Relaxed structures from a DFT study of one He atom in amorphous SiOCN with 11% H (modelled as Si40O40N18C10H14)

They can include metastable forms, forms that only their symmetry keeps from distorting, and reference structures, such as a clean host or a free molecule. Many lattices were held, and may come from another functional. Learned potentials proposed many of the starting structures, and made any amorphous part.

A cell of the film with one added He (10 C, 14 H, 1 He, 18 N, 40 O and 40 Si atoms), relaxed in r2SCAN+rVV10:
123
Lattice="11.6475 0.0188 0.1176 0.0186 11.5256 -0.0268 0.1177 -0.0266 11.4698" pbc="T T T"
O 2.37 11.367 0.006
O 0.139 4.123 0.332
H 6.225 3.098 0.378
Si 7.425 5.042 0.424
N 4.08 5.789 0.385
Si 5.233 7.087 0.611
C 9.301 5.107 0.743
O 11.591 6.922 0.736
O 7.44 9.302 0.726
Si 8.044 7.808 0.763
O 0.078 0.777 0.884
Si 10.334 3.564 0.944
Si 8.099 10.791 0.944
N 6.843 6.572 1.018
H 3.689 8.886 1.005
N 6.583 3.679 1.145
Si 11.222 10.792 1.269
C 4.411 8.378 1.652
Si 3.404 5.13 1.839
O 1.79 5.267 1.814
N 9.625 10.485 1.827
Si 0.709 6.493 2.039
H 5.125 9.148 1.953
O 7.183 0.064 2.059
O 4 3.648 2.143
N 9.05 7.661 2.128
O 0.677 10.247 2.183
Si 9.381 5.993 2.395
Si 5.578 3.346 2.533
H 11.328 2.215 2.75
C 10.585 3.021 2.768
N 1.682 7.768 2.808
Si 9.505 9.118 2.905
O 5.644 1.815 3.082
H 9.656 2.567 3.147
O 3.85 6.089 3.067
Si 3.441 7.677 3.05
He 2.427 1.138 3.285
O 8.286 5.17 3.28
C 10.965 5.997 3.273
Si 6.386 0.392 3.439
Si 0.83 9.17 3.362
O 5.35 10.667 3.661
O 5.921 4.356 3.767
N 10.868 8.786 3.897
O 8.253 9.321 3.928
Si 11.086 4.342 4.055
Si 7.033 5.389 4.283
O 6.685 6.991 4.291
H 1.797 4.001 4.361
Si 10.664 7.244 4.643
N 3.886 8.339 4.561
O 1.572 9.953 4.56
H 8.476 0.343 4.714
N 0.935 4.288 4.817
Si 7.706 8.138 4.922
Si 4.937 9.691 4.912
C 7.435 0.558 4.997
H 7.414 1.607 5.33
O 10.059 4.472 5.35
N 9.107 7.124 5.432
O 0.175 6.91 5.604
O 7.511 4.996 5.804
O 2.629 6.125 5.841
Si 1.101 5.6 5.926
C 6.563 9.235 5.929
Si 3.349 7.554 6.045
Si 2.232 10.176 6.003
N 3.917 10.583 5.991
Si 9.044 5.466 6.153
Si 7.066 11.037 6.487
O 4.732 7.216 6.789
O 1.38 11.374 6.753
N 2.335 8.67 6.917
O 5.77 0.215 7.329
Si 5.943 8.174 7.292
H 3.615 2.019 7.403
O 0.663 5.222 7.434
Si 4.541 10.727 7.602
O 8.185 11.067 7.657
N 9.532 5.252 7.785
H 2.246 3.043 7.884
O 6.86 7.06 8.107
Si 1.799 0.571 8.219
C 2.821 2.147 8.153
N 5.303 9.334 8.348
H 8.917 5.727 8.45
Si 11.063 4.986 8.556
Si 2.307 9.12 8.578
C 3.087 10.852 8.742
O 9.515 1.436 8.881
O 0.753 9.238 8.981
O 4.675 5.761 9.085
Si 8.863 11.458 9.073
O 9.986 10.292 9.182
N 11.556 3.491 9.326
Si 6.188 6.335 9.423
C 0.432 0.587 9.553
H 7.291 4.294 9.605
O 3.188 8.229 9.636
Si 10.76 2.015 9.752
O 11.052 6.034 9.814
Si 4.748 8.781 9.85
Si 11.468 10.378 9.789
Si 3.501 2.334 9.891
O 2.21 4.96 10.082
N 7.165 5.133 10.174
O 4.426 3.586 10.258
Si 3.835 5.101 10.309
O 4.454 1.098 10.368
Si 3.716 11.193 10.428
Si 1.118 3.804 10.472
N 5.756 7.613 10.492
H 6.915 11.241 10.591
C 7.934 0.067 10.754
H 7.847 1.146 10.941
N 2.068 2.425 10.893
O 4.746 10.051 10.881
O 9.23 7.52 10.997
Si 1.305 0.915 11.164
O 10.11 2.362 11.27
Si 10.425 6.395 11.263
O 11.444 9.958 11.348

A cell of the film with one added He (10 C, 14 H, 1 He, 18 N, 40 O and 40 Si atoms), relaxed in r2SCAN+rVV10:
123
Lattice="11.6475 0.0188 0.1176 0.0186 11.5256 -0.0268 0.1177 -0.0266 11.4698" pbc="T T T"
O 2.37 11.368 0.006
O 0.138 4.121 0.33
H 6.219 3.099 0.377
Si 7.423 5.04 0.423
N 4.079 5.787 0.385
Si 5.232 7.084 0.611
C 9.3 5.104 0.741
O 11.589 6.919 0.734
O 7.44 9.302 0.724
Si 8.042 7.806 0.76
O 0.076 0.777 0.882
Si 10.333 3.562 0.943
Si 8.098 10.791 0.945
N 6.841 6.57 1.016
H 3.689 8.885 1.006
N 6.581 3.677 1.145
Si 11.226 10.791 1.271
C 4.412 8.376 1.652
Si 3.403 5.127 1.839
O 1.789 5.265 1.812
N 9.627 10.482 1.822
Si 0.708 6.492 2.036
H 5.127 9.145 1.954
O 7.187 0.061 2.066
O 3.999 3.645 2.144
N 9.047 7.657 2.125
O 0.68 10.255 2.19
Si 9.38 5.99 2.392
Si 5.578 3.343 2.533
H 11.325 2.211 2.748
C 10.583 3.018 2.766
N 1.682 7.767 2.805
Si 9.506 9.114 2.9
Si 3.44 7.675 3.05
O 5.646 1.813 3.085
H 9.653 2.565 3.145
O 3.85 6.087 3.066
O 8.284 5.168 3.278
C 10.964 5.992 3.269
Si 6.388 0.39 3.444
Si 0.831 9.168 3.361
O 5.352 10.665 3.664
O 5.92 4.355 3.766
N 10.869 8.779 3.887
O 8.256 9.318 3.928
Si 11.085 4.338 4.053
Si 7.032 5.388 4.281
O 6.685 6.99 4.289
H 1.796 3.999 4.36
Si 10.664 7.239 4.637
N 3.886 8.337 4.561
O 1.57 9.948 4.563
H 8.478 0.339 4.718
N 0.934 4.287 4.815
Si 7.707 8.136 4.921
Si 4.938 9.688 4.913
C 7.438 0.555 5.003
H 7.418 1.604 5.336
O 10.058 4.469 5.347
N 9.108 7.121 5.429
O 0.174 6.909 5.6
O 7.51 4.995 5.803
O 2.628 6.124 5.84
Si 1.1 5.599 5.923
C 6.565 9.232 5.93
Si 3.349 7.552 6.045
Si 2.233 10.174 6.003
N 3.918 10.58 5.992
Si 9.044 5.464 6.15
Si 7.068 11.033 6.492
He 10.703 9.677 6.647
O 4.732 7.212 6.787
O 1.383 11.374 6.752
N 2.335 8.668 6.918
O 5.771 0.211 7.333
Si 5.942 8.17 7.292
H 3.615 2.018 7.402
O 0.661 5.222 7.432
Si 4.541 10.724 7.603
O 8.185 11.059 7.666
N 9.531 5.25 7.782
H 2.246 3.042 7.883
O 6.86 7.058 8.108
Si 1.799 0.57 8.219
C 2.821 2.146 8.152
N 5.3 9.329 8.348
H 8.916 5.727 8.446
Si 11.062 4.984 8.554
Si 2.304 9.119 8.579
C 3.086 10.85 8.743
O 9.512 1.432 8.883
O 0.747 9.24 8.975
O 4.673 5.761 9.084
Si 8.855 11.458 9.084
O 9.977 10.293 9.214
N 11.555 3.489 9.325
Si 6.187 6.333 9.423
C 0.431 0.586 9.553
H 7.29 4.293 9.604
O 3.184 8.228 9.639
Si 10.759 2.013 9.751
O 11.05 6.032 9.812
Si 11.468 10.377 9.796
Si 3.501 2.333 9.889
Si 4.745 8.779 9.85
O 2.208 4.96 10.081
N 7.163 5.131 10.174
O 4.425 3.586 10.256
Si 3.833 5.1 10.309
O 4.454 1.097 10.366
Si 3.715 11.193 10.428
Si 1.117 3.803 10.47
N 5.753 7.611 10.492
H 6.903 11.253 10.601
C 7.924 0.075 10.761
N 2.068 2.424 10.891
O 4.745 10.05 10.88
H 7.842 1.153 10.951
O 9.228 7.517 10.994
Si 1.305 0.915 11.163
O 10.109 2.36 11.269
Si 10.423 6.393 11.26
O 11.464 9.953 11.355

A cell of the film with one added He (10 C, 14 H, 1 He, 18 N, 40 O and 40 Si atoms), relaxed in r2SCAN+rVV10:
123
Lattice="11.6475 0.0188 0.1176 0.0186 11.5256 -0.0268 0.1177 -0.0266 11.4698" pbc="T T T"
O 2.37 11.367 0.007
O 0.141 4.125 0.332
H 6.225 3.1 0.379
Si 7.427 5.043 0.425
N 4.082 5.79 0.386
Si 5.235 7.087 0.613
C 9.303 5.108 0.745
O 11.592 6.923 0.736
O 7.44 9.303 0.727
Si 8.046 7.809 0.764
O 0.078 0.778 0.884
Si 10.336 3.566 0.946
Si 8.099 10.792 0.946
N 6.844 6.573 1.02
H 3.689 8.885 1.006
N 6.584 3.68 1.147
Si 11.223 10.793 1.27
C 4.413 8.379 1.653
Si 3.405 5.131 1.841
O 1.791 5.27 1.814
N 9.626 10.487 1.827
Si 0.71 6.496 2.039
H 5.126 9.15 1.954
O 7.184 0.066 2.061
O 4 3.649 2.145
N 9.051 7.662 2.129
O 0.678 10.251 2.184
Si 9.383 5.995 2.396
Si 5.58 3.347 2.534
H 11.328 2.215 2.754
C 10.587 3.023 2.77
N 1.683 7.771 2.809
Si 9.506 9.119 2.905
O 5.645 1.816 3.084
O 3.851 6.091 3.069
Si 3.442 7.678 3.052
H 9.656 2.571 3.15
O 8.288 5.172 3.281
C 10.967 6 3.273
Si 6.388 0.394 3.441
Si 0.831 9.173 3.363
O 5.352 10.668 3.664
O 5.922 4.358 3.768
N 10.869 8.788 3.898
O 8.254 9.322 3.929
Si 11.089 4.345 4.055
Si 7.035 5.391 4.283
O 6.687 6.993 4.291
H 1.8 4.006 4.36
Si 10.666 7.246 4.644
N 3.888 8.34 4.563
O 1.576 9.956 4.56
H 8.478 0.337 4.714
N 0.937 4.291 4.817
Si 7.707 8.14 4.923
Si 4.939 9.691 4.914
C 7.439 0.558 4.998
H 7.424 1.607 5.331
O 10.061 4.477 5.349
N 9.108 7.126 5.433
O 0.177 6.912 5.605
O 7.512 4.998 5.805
O 2.631 6.126 5.843
Si 1.103 5.601 5.927
C 6.565 9.236 5.931
Si 3.352 7.555 6.046
Si 2.235 10.177 6.004
N 3.919 10.583 5.993
He 10.741 1.663 6.107
Si 9.046 5.468 6.153
Si 7.068 11.038 6.489
O 4.735 7.216 6.789
O 1.382 11.373 6.756
N 2.337 8.671 6.918
O 5.773 0.215 7.332
Si 5.945 8.174 7.294
H 3.618 2.02 7.405
O 0.663 5.223 7.435
Si 4.543 10.727 7.604
O 8.188 11.068 7.659
N 9.533 5.252 7.786
H 2.249 3.044 7.887
O 6.862 7.061 8.109
Si 1.801 0.571 8.221
C 2.823 2.147 8.155
N 5.303 9.333 8.35
H 8.918 5.729 8.45
Si 11.064 4.987 8.556
Si 2.308 9.12 8.579
C 3.089 10.852 8.744
O 9.514 1.436 8.886
O 0.753 9.238 8.981
O 4.677 5.761 9.086
Si 8.862 11.459 9.076
O 9.986 10.292 9.186
N 11.557 3.49 9.326
Si 6.19 6.335 9.425
C 0.433 0.588 9.554
H 7.296 4.296 9.606
O 3.189 8.228 9.637
Si 10.761 2.015 9.755
O 11.052 6.034 9.814
Si 11.469 10.378 9.79
Si 3.503 2.334 9.893
Si 4.749 8.78 9.851
O 2.212 4.96 10.082
N 7.167 5.134 10.176
O 4.426 3.586 10.261
Si 3.836 5.102 10.311
O 4.454 1.098 10.372
Si 3.717 11.193 10.43
Si 1.119 3.805 10.472
N 5.756 7.613 10.493
H 6.914 11.242 10.593
C 7.933 0.068 10.756
H 7.846 1.147 10.943
N 2.069 2.425 10.893
O 4.747 10.051 10.883
O 9.231 7.521 10.997
Si 1.306 0.916 11.165
O 10.111 2.363 11.273
Si 10.426 6.396 11.263
O 11.448 9.959 11.35

A cell of the film with one added He (10 C, 14 H, 1 He, 18 N, 40 O and 40 Si atoms), relaxed in r2SCAN+rVV10:
123
Lattice="11.6475 0.0188 0.1176 0.0186 11.5256 -0.0268 0.1177 -0.0266 11.4698" pbc="T T T"
O 2.368 11.367 0.006
O 0.14 4.124 0.331
H 6.223 3.101 0.374
Si 7.426 5.043 0.422
N 4.081 5.789 0.384
Si 5.234 7.087 0.61
C 9.302 5.109 0.742
O 11.591 6.923 0.735
O 7.44 9.303 0.725
Si 8.045 7.809 0.761
O 0.076 0.778 0.883
Si 10.335 3.566 0.943
Si 8.099 10.792 0.944
N 6.844 6.573 1.017
H 3.691 8.887 1.005
N 6.583 3.68 1.142
Si 11.222 10.793 1.268
C 4.413 8.378 1.652
Si 3.404 5.131 1.839
O 1.79 5.269 1.813
N 9.625 10.487 1.827
Si 0.709 6.495 2.038
H 5.128 9.147 1.954
O 7.183 0.064 2.059
O 3.999 3.648 2.143
N 9.05 7.662 2.127
O 0.678 10.249 2.181
Si 9.383 5.995 2.394
Si 5.579 3.347 2.53
H 11.329 2.217 2.749
C 10.586 3.023 2.767
N 1.682 7.77 2.808
Si 9.505 9.119 2.904
Si 3.441 7.678 3.05
O 5.644 1.816 3.081
H 9.657 2.569 3.147
O 3.85 6.09 3.067
O 8.288 5.172 3.279
C 10.966 5.999 3.272
Si 6.385 0.393 3.439
Si 0.831 9.172 3.361
O 5.349 10.668 3.661
O 5.923 4.358 3.761
N 10.868 8.787 3.896
O 8.253 9.322 3.928
Si 11.087 4.343 4.054
Si 7.035 5.39 4.28
O 6.685 6.992 4.29
H 1.798 4.004 4.36
Si 10.665 7.245 4.642
N 3.886 8.341 4.56
O 1.574 9.957 4.558
H 8.475 0.342 4.714
N 0.935 4.29 4.816
Si 7.706 8.14 4.922
Si 4.937 9.692 4.911
C 7.435 0.559 4.997
H 7.415 1.608 5.329
O 10.06 4.474 5.349
N 9.107 7.125 5.431
O 0.174 6.911 5.604
O 7.512 4.997 5.802
O 2.628 6.128 5.839
Si 1.101 5.601 5.925
C 6.563 9.236 5.929
Si 3.348 7.556 6.044
Si 2.232 10.177 6.002
N 3.916 10.583 5.991
Si 9.045 5.468 6.152
He 4.772 4.136 6.488
Si 7.065 11.039 6.487
O 4.731 7.217 6.788
O 1.378 11.373 6.754
N 2.334 8.671 6.917
O 5.769 0.216 7.33
Si 5.942 8.175 7.292
H 3.616 2.006 7.406
O 0.663 5.223 7.434
Si 4.54 10.728 7.602
O 8.184 11.069 7.657
N 9.533 5.253 7.784
H 2.253 3.042 7.877
O 6.859 7.061 8.106
Si 1.797 0.57 8.22
C 2.821 2.143 8.152
N 5.302 9.334 8.348
H 8.917 5.728 8.449
Si 11.064 4.987 8.555
Si 2.306 9.12 8.578
C 3.086 10.852 8.742
O 9.514 1.437 8.88
O 0.752 9.238 8.982
O 4.675 5.763 9.085
Si 8.862 11.459 9.073
O 9.985 10.292 9.181
N 11.557 3.491 9.325
Si 6.189 6.336 9.423
C 0.431 0.587 9.554
H 7.292 4.296 9.604
O 3.188 8.228 9.635
Si 10.76 2.015 9.752
O 11.053 6.035 9.813
Si 4.747 8.781 9.849
Si 11.467 10.379 9.789
Si 3.501 2.333 9.889
O 2.211 4.961 10.082
N 7.166 5.134 10.173
O 4.426 3.586 10.254
Si 3.835 5.102 10.309
O 4.453 1.097 10.368
Si 3.714 11.193 10.428
Si 1.118 3.805 10.471
N 5.756 7.614 10.491
H 6.915 11.244 10.591
C 7.935 0.069 10.754
H 7.848 1.147 10.942
N 2.068 2.425 10.892
O 4.744 10.051 10.881
O 9.231 7.521 10.995
Si 1.304 0.916 11.163
O 10.11 2.363 11.27
Si 10.426 6.396 11.261
O 11.442 9.959 11.348

A cell of the film with one added He (10 C, 14 H, 1 He, 18 N, 40 O and 40 Si atoms), relaxed in r2SCAN+rVV10:
123
Lattice="11.6475 0.0188 0.1176 0.0186 11.5256 -0.0268 0.1177 -0.0266 11.4698" pbc="T T T"
O 0.161 4.12 0.32
H 6.242 3.099 0.367
Si 7.447 5.04 0.415
N 4.102 5.786 0.376
Si 5.254 7.083 0.602
C 9.323 5.104 0.734
O 11.612 6.919 0.725
O 7.461 9.3 0.716
Si 8.066 7.805 0.753
O 0.098 0.773 0.873
Si 10.356 3.562 0.933
Si 8.12 10.788 0.935
N 6.864 6.57 1.01
H 3.706 8.878 0.994
N 6.604 3.677 1.135
Si 11.244 10.788 1.258
C 4.431 8.375 1.641
Si 3.425 5.127 1.83
O 1.811 5.264 1.804
N 9.647 10.482 1.816
H 5.143 9.148 1.94
Si 0.73 6.491 2.028
O 7.206 0.061 2.051
O 4.02 3.644 2.134
N 9.071 7.658 2.118
O 0.7 10.245 2.173
Si 9.403 5.991 2.385
Si 5.599 3.343 2.523
H 11.346 2.21 2.741
C 10.606 3.019 2.757
N 1.703 7.765 2.798
Si 9.527 9.115 2.895
Si 3.462 7.673 3.04
O 5.664 1.811 3.072
H 9.674 2.568 3.136
O 3.871 6.086 3.057
O 8.307 5.167 3.269
C 10.986 5.994 3.263
Si 6.407 0.389 3.43
Si 0.852 9.168 3.352
O 5.372 10.662 3.652
O 5.942 4.353 3.756
N 10.89 8.783 3.887
O 8.275 9.318 3.919
Si 11.108 4.339 4.044
H 1.819 3.999 4.35
Si 7.055 5.386 4.271
O 6.707 6.988 4.28
O 1.596 9.951 4.549
Si 10.687 7.241 4.633
N 3.908 8.335 4.551
H 8.497 0.345 4.708
N 0.956 4.285 4.805
Si 7.728 8.135 4.913
Si 4.959 9.686 4.902
C 7.455 0.556 4.99
H 7.429 1.605 5.325
O 10.081 4.469 5.339
N 9.129 7.12 5.422
O 0.198 6.907 5.593
O 7.532 4.993 5.793
O 2.651 6.12 5.832
Si 1.123 5.596 5.915
C 6.585 9.231 5.92
Si 3.371 7.549 6.035
Si 2.255 10.172 5.992
N 3.939 10.578 5.981
Si 9.066 5.462 6.143
Si 7.087 11.033 6.478
O 1.402 11.37 6.743
O 4.754 7.209 6.778
N 2.357 8.665 6.907
O 5.791 0.208 7.321
Si 5.964 8.168 7.282
H 3.639 2.013 7.394
O 0.682 5.219 7.423
Si 4.562 10.721 7.593
O 8.206 11.063 7.649
N 9.552 5.245 7.775
H 2.27 3.039 7.874
He 6.301 3.075 7.862
C 2.844 2.143 8.144
O 6.882 7.055 8.097
Si 1.821 0.566 8.209
N 5.322 9.327 8.338
H 8.936 5.719 8.44
Si 11.084 4.982 8.545
Si 2.328 9.115 8.568
C 3.108 10.847 8.733
O 9.534 1.433 8.871
O 0.773 9.234 8.97
O 4.699 5.753 9.075
Si 8.883 11.455 9.065
O 10.006 10.289 9.174
N 11.578 3.487 9.316
Si 6.211 6.329 9.414
C 0.453 0.583 9.543
H 7.319 4.292 9.598
O 3.208 8.223 9.627
Si 10.781 2.011 9.742
O 11.072 6.03 9.803
Si 4.768 8.775 9.84
Si 11.489 10.374 9.779
Si 3.524 2.329 9.883
O 2.233 4.955 10.072
N 7.189 5.13 10.166
O 4.447 3.581 10.254
Si 3.857 5.096 10.301
O 4.476 1.092 10.358
Si 3.737 11.188 10.418
Si 1.14 3.8 10.461
N 5.776 7.607 10.482
H 6.935 11.239 10.582
C 7.954 0.065 10.745
H 7.867 1.144 10.932
N 2.089 2.42 10.883
O 4.767 10.046 10.87
O 9.251 7.517 10.987
Si 1.326 0.911 11.153
O 10.132 2.359 11.26
Si 10.446 6.392 11.252
O 11.467 9.954 11.338
O 2.508 11.336 11.465

A cell of the film with one added He (10 C, 14 H, 1 He, 18 N, 40 O and 40 Si atoms), relaxed in r2SCAN+rVV10:
123
Lattice="11.6475 0.0188 0.1176 0.0186 11.5256 -0.0268 0.1177 -0.0266 11.4698" pbc="T T T"
O 2.355 11.377 0.011
O 0.124 4.132 0.337
H 6.209 3.107 0.385
Si 7.409 5.051 0.43
N 4.064 5.799 0.391
Si 5.218 7.096 0.618
C 9.286 5.116 0.749
O 11.574 6.931 0.741
O 7.424 9.312 0.733
Si 8.028 7.817 0.769
O 0.062 0.787 0.888
Si 10.319 3.573 0.95
N 6.827 6.581 1.025
H 3.673 8.894 1.01
Si 8.083 10.801 0.95
N 6.567 3.688 1.152
Si 11.208 10.802 1.275
C 4.396 8.387 1.657
Si 3.388 5.139 1.845
O 1.774 5.277 1.819
N 9.61 10.495 1.832
Si 0.693 6.503 2.043
H 5.109 9.158 1.959
O 7.169 0.076 2.065
O 3.983 3.657 2.15
N 9.035 7.67 2.133
O 0.662 10.259 2.19
Si 9.366 6.003 2.401
Si 5.562 3.356 2.539
H 11.31 2.222 2.758
C 10.569 3.03 2.774
N 1.666 7.778 2.813
Si 9.49 9.127 2.91
O 5.63 1.825 3.091
O 3.834 6.099 3.073
Si 3.425 7.686 3.056
H 9.638 2.579 3.154
O 8.27 5.18 3.286
C 10.949 6.006 3.278
Si 6.373 0.403 3.446
Si 0.815 9.18 3.367
O 5.338 10.677 3.669
O 5.903 4.368 3.772
N 10.853 8.795 3.903
O 8.238 9.33 3.933
Si 11.07 4.351 4.06
Si 7.016 5.401 4.287
O 6.669 7.003 4.294
H 1.78 4.015 4.365
Si 10.649 7.253 4.648
N 3.871 8.349 4.567
O 1.562 9.961 4.565
H 8.464 0.337 4.716
N 0.918 4.298 4.823
Si 7.691 8.148 4.928
Si 4.924 9.699 4.918
C 7.427 0.565 5.002
H 7.42 1.614 5.334
O 10.041 4.48 5.354
N 9.091 7.132 5.437
O 0.16 6.921 5.609
O 7.493 5.008 5.808
O 2.614 6.135 5.847
Si 1.086 5.61 5.932
C 6.55 9.244 5.935
He 10.704 1.502 5.956
Si 2.219 10.184 6.009
N 3.903 10.591 5.997
Si 3.336 7.563 6.051
Si 9.027 5.474 6.158
Si 7.053 11.047 6.492
O 4.719 7.225 6.794
O 1.366 11.38 6.761
N 2.322 8.679 6.924
O 5.757 0.225 7.335
Si 5.929 8.183 7.298
H 3.601 2.028 7.408
O 0.646 5.232 7.44
Si 4.528 10.737 7.608
O 8.172 11.076 7.663
N 9.516 5.258 7.79
H 2.231 3.051 7.889
O 6.846 7.07 8.114
Si 1.785 0.579 8.225
C 2.806 2.156 8.158
N 5.289 9.343 8.355
H 8.898 5.729 8.455
Si 11.047 4.995 8.561
Si 2.294 9.129 8.584
C 3.075 10.861 8.749
O 9.499 1.445 8.888
O 0.739 9.247 8.988
O 4.659 5.774 9.092
Si 8.848 11.467 9.08
O 9.972 10.301 9.189
N 11.541 3.499 9.332
Si 6.174 6.345 9.43
C 0.417 0.596 9.559
H 7.275 4.303 9.612
O 3.175 8.239 9.644
Si 10.745 2.023 9.758
O 11.034 6.043 9.819
Si 11.454 10.387 9.795
Si 3.486 2.344 9.896
Si 4.735 8.791 9.857
O 2.194 4.971 10.089
N 7.15 5.142 10.181
O 4.41 3.596 10.263
Si 3.819 5.112 10.315
O 4.439 1.108 10.375
Si 3.702 11.203 10.435
Si 1.103 3.814 10.477
N 5.741 7.622 10.499
H 6.9 11.247 10.596
C 7.918 0.076 10.759
H 7.828 1.154 10.946
N 2.053 2.435 10.898
O 4.734 10.062 10.887
O 9.213 7.529 11.002
Si 1.291 0.925 11.169
O 10.094 2.371 11.275
Si 10.408 6.404 11.268
O 11.431 9.968 11.355

A cell of the film with one added He (10 C, 14 H, 1 He, 18 N, 40 O and 40 Si atoms), relaxed in r2SCAN+rVV10:
123
Lattice="11.8071 -0.0246 -0.1788 -0.0242 11.4162 0.0065 -0.1796 0.0069 11.4107" pbc="T T T"
O 10.58 7.385 -0.132
Si 10.048 10.135 -0.094
Si 5.215 6.211 -0.029
O 5.9 7.723 -0.05
C 0.74 0.802 0.056
C 2.251 3.487 0.056
Si 7.711 4.772 0.35
Si 9.019 7.563 0.298
C 3.328 6.583 0.361
Si 10.783 3.936 0.475
N 1.545 9.355 0.648
H 3.845 10.597 0.565
C 4.286 9.607 0.656
O 4.028 1.295 0.771
Si 1.283 2.338 1.111
N 6.114 5.103 1.064
Si 2.959 8.419 1.138
Si 2.645 5.113 1.331
H 5.141 9.651 1.342
C 9.192 4.329 1.386
N 10.851 10.025 1.423
Si 0.694 10.676 1.379
O 11.758 3.084 1.512
H 9.048 3.383 1.925
N 9.179 7.705 1.992
H 9.303 5.12 2.14
Si 3.874 1.663 2.338
O 2.316 2.219 2.403
Si 5.404 4.256 2.425
O 3.867 4.766 2.383
H 0.329 5.399 2.394
H 8.334 7.851 2.54
Si 10.466 8.74 2.511
O 5.154 2.627 2.567
C 1.372 5.533 2.675
O 2.706 8.093 2.709
O 1.278 11.099 2.847
O 0.021 7.939 2.912
Si 1.436 7.269 3.313
O 3.808 0.443 3.398
H 1.583 4.802 3.466
H 8.393 1.774 3.625
N 6.379 4.446 3.796
O 9.904 9.265 3.946
H 9.287 3.236 4.037
H 6.696 5.392 4.006
He 5.289 7.649 3.955
Si 2.351 0.054 4.082
C 8.609 2.474 4.446
H 1.673 2.311 4.585
O 10.364 0.274 4.898
O 1.566 7.56 4.917
O 2.562 10.081 4.906
Si 7.057 3.369 4.978
C 1.693 1.404 5.203
Si 10.438 10.104 5.209
H 0.635 1.149 5.34
Si 1.598 9.018 5.644
Si 9.55 1.47 5.679
O 6.024 2.322 5.693
H 8.856 7.591 5.746
O 0.13 9.684 5.712
O 7.523 4.427 6.087
H 0.736 6.34 6.17
N 8.085 7.109 6.199
O 9.489 9.761 6.478
O 10.68 2.257 6.562
O 9.965 5.074 6.628
O 8.493 0.726 6.676
Si 8.416 5.523 6.807
Si 2.333 1.946 6.886
N 0.759 5.691 6.949
N 6.814 9.778 6.948
O 3.895 1.575 7.028
O 2.377 3.571 7.062
O 5.587 7.356 7.139
O 2.069 8.714 7.136
Si 5.447 1.971 7.173
Si 7.042 8.073 7.171
Si 8.315 10.626 7.215
O 3.577 5.904 7.261
Si 2.214 5.092 7.587
Si 11.212 5.177 7.662
O 4.057 10.301 7.767
O 6.065 0.656 7.894
Si 11.508 2.145 7.964
N 1.214 1.335 8.112
O 5.814 3.214 8.143
Si 5.635 10.518 8.057
Si 4.598 6.706 8.259
O 7.99 5.384 8.361
Si 2.872 9.355 8.374
N -0.034 3.768 8.731
O 10.678 6.252 8.785
N 7.578 7.923 8.822
O 8.477 10.517 8.828
O 10.663 1.18 8.962
N 2.099 5.313 9.312
C 3.692 7.998 9.296
N 1.766 10.224 9.403
Si 7.312 6.375 9.454
Si 1.632 0.517 9.635
Si 5.841 3.91 9.597
C 5.522 5.728 9.579
Si 7.62 9.402 9.677
N 5.956 9.921 9.664
O 3.084 1.235 9.836
Si 0.995 4.266 10.126
Si 2.435 6.835 10.081
N 0.88 7.586 10.107
Si 11.31 6.576 10.245
O 11.049 9.805 10.195
Si 0.77 9.249 10.449
O 4.726 3.168 10.497
O 7.216 3.749 10.509
Si 4.865 8.902 10.547
Si 10.637 1.261 10.585
O 10.165 2.783 10.844
Si 3.465 2.331 10.963
N 8.001 6.268 11.019
O 9.477 0.281 11.129
N 8.474 9.16 11.127
N -0.174 5.087 11.175
